Relaxed structures: Pm-3m PbTiO3(110) on R3m BaTiO3(11-20)

1 cell of PbTiO3(110) on 1 of BaTiO3(11-20), with [001] along [1-10-1]; the film is strained by +2.0% and +1.7% in the plane and −1.2% along its normal. The learned potential PET-MAD placed the film on the substrate, for up to three pairs of terminations. DFT then relaxed up to 6 Å on each side of the interface, with the rest of the substrate held and the rest of the film rigid, and the same atoms of each slab alone.

The interface (7 Ba, 42 O, 7 Pb and 14 Ti atoms), relaxed in r2SCAN+rVV10:
70
Lattice="4.0016 0 0 0.0153 5.6645 0 0 0 53.76" pbc="T T F"
O 1.975 4.232 7.451
Ba 3.998 5.642 8.483
O 3.96 2.667 8.627
Ti 2.004 3.031 8.707
O 1.957 1.244 9.967
O 1.97 4.158 10.118
Ti 2.058 0.079 11.425
O 3.941 5.612 11.428
Ba 4.006 2.823 11.481
O 1.961 1.338 12.846
O 1.969 4.17 12.881
O 3.941 2.771 14.277
Ti 2.047 2.886 14.277
Ba 4.014 5.661 14.277
O 1.961 1.338 15.708
O 1.969 4.17 15.673
Ti 2.039 0.054 17.104
Ba 4.007 2.829 17.104
O 3.949 5.604 17.104
O 1.961 1.338 18.5
O 1.969 4.17 18.535
O 3.941 2.771 19.931
Ti 2.047 2.886 19.931
Ba 4.014 5.661 19.931
O 1.967 4.156 21.323
O 1.96 1.325 21.364
Ti 2.05 0.052 22.758
Ba 0.009 2.825 22.757
O 3.939 5.597 22.757
O 1.955 1.323 24.148
O 1.966 4.154 24.194
O 3.925 2.768 25.59
Ti 2.07 2.872 25.589
Ba 4.016 5.657 25.58
O 1.945 1.309 26.988
O 1.927 4.136 26.982
Ti 2.058 0.093 28.389
Pb 0.147 3.021 28.378
O 3.937 5.517 28.386
O 1.921 4.113 29.744
O 1.913 1.3 29.785
Ti 2.067 2.903 31.149
Pb 0.102 0.196 31.163
O 3.937 2.698 31.166
O 1.935 1.306 32.503
O 1.961 4.143 32.552
Pb 3.987 2.818 33.901
Ti 1.994 5.65 33.901
O 3.994 5.65 33.901
O 1.982 1.402 35.274
O 1.99 4.234 35.274
Ti 1.986 2.818 36.647
O 3.987 2.818 36.647
Pb 3.994 5.65 36.647
O 1.982 1.402 38.02
O 1.99 4.234 38.02
Pb 3.987 2.818 39.392
Ti 1.994 5.65 39.392
O 3.994 5.65 39.392
O 1.982 1.402 40.765
O 1.99 4.234 40.765
Pb 3.894 0.276 41.986
O 0.014 2.77 42.065
Ti 1.846 2.962 42.209
O 1.991 1.326 43.403
O 1.985 4.074 43.69
Ti 1.908 0.028 44.629
O 3.973 0.084 44.788
Pb 3.936 2.033 45.942
O 1.964 0.909 46.311

The strained slab of Pm-3m PbTiO3(110) alone (21 O, 7 Pb and 7 Ti atoms), relaxed in r2SCAN+rVV10:
35
Lattice="4.0016 0 0 0.0153 5.6645 0 0 0 33.6" pbc="T T F"
O 1.983 1.013 7.247
Pb 3.929 2.117 7.812
O 4.005 5.642 8.679
Ti 1.926 5.612 8.789
O 2.01 3.922 9.678
O 2.009 1.194 10.072
Ti 1.878 2.893 11.22
O 0.033 2.68 11.338
Pb 3.911 0.185 11.44
O 2.01 4.201 12.606
O 2.014 1.344 12.705
Pb 3.983 2.804 14.042
Ti 1.99 5.636 14.042
O 3.991 5.636 14.042
O 1.978 1.387 15.415
O 1.986 4.22 15.415
Ti 1.982 2.804 16.788
O 3.983 2.804 16.788
Pb 3.991 5.636 16.788
O 1.978 1.387 18.161
O 1.986 4.22 18.161
Pb 3.983 2.804 19.534
Ti 1.99 5.636 19.534
O 3.991 5.636 19.534
O 1.978 1.387 20.906
O 1.986 4.22 20.906
Pb 3.89 0.262 22.128
O 0.01 2.756 22.206
Ti 1.842 2.948 22.35
O 1.987 1.312 23.544
O 1.981 4.06 23.831
Ti 1.904 0.013 24.77
O 3.969 0.07 24.93
Pb 3.932 2.019 26.083
O 1.961 0.895 26.452
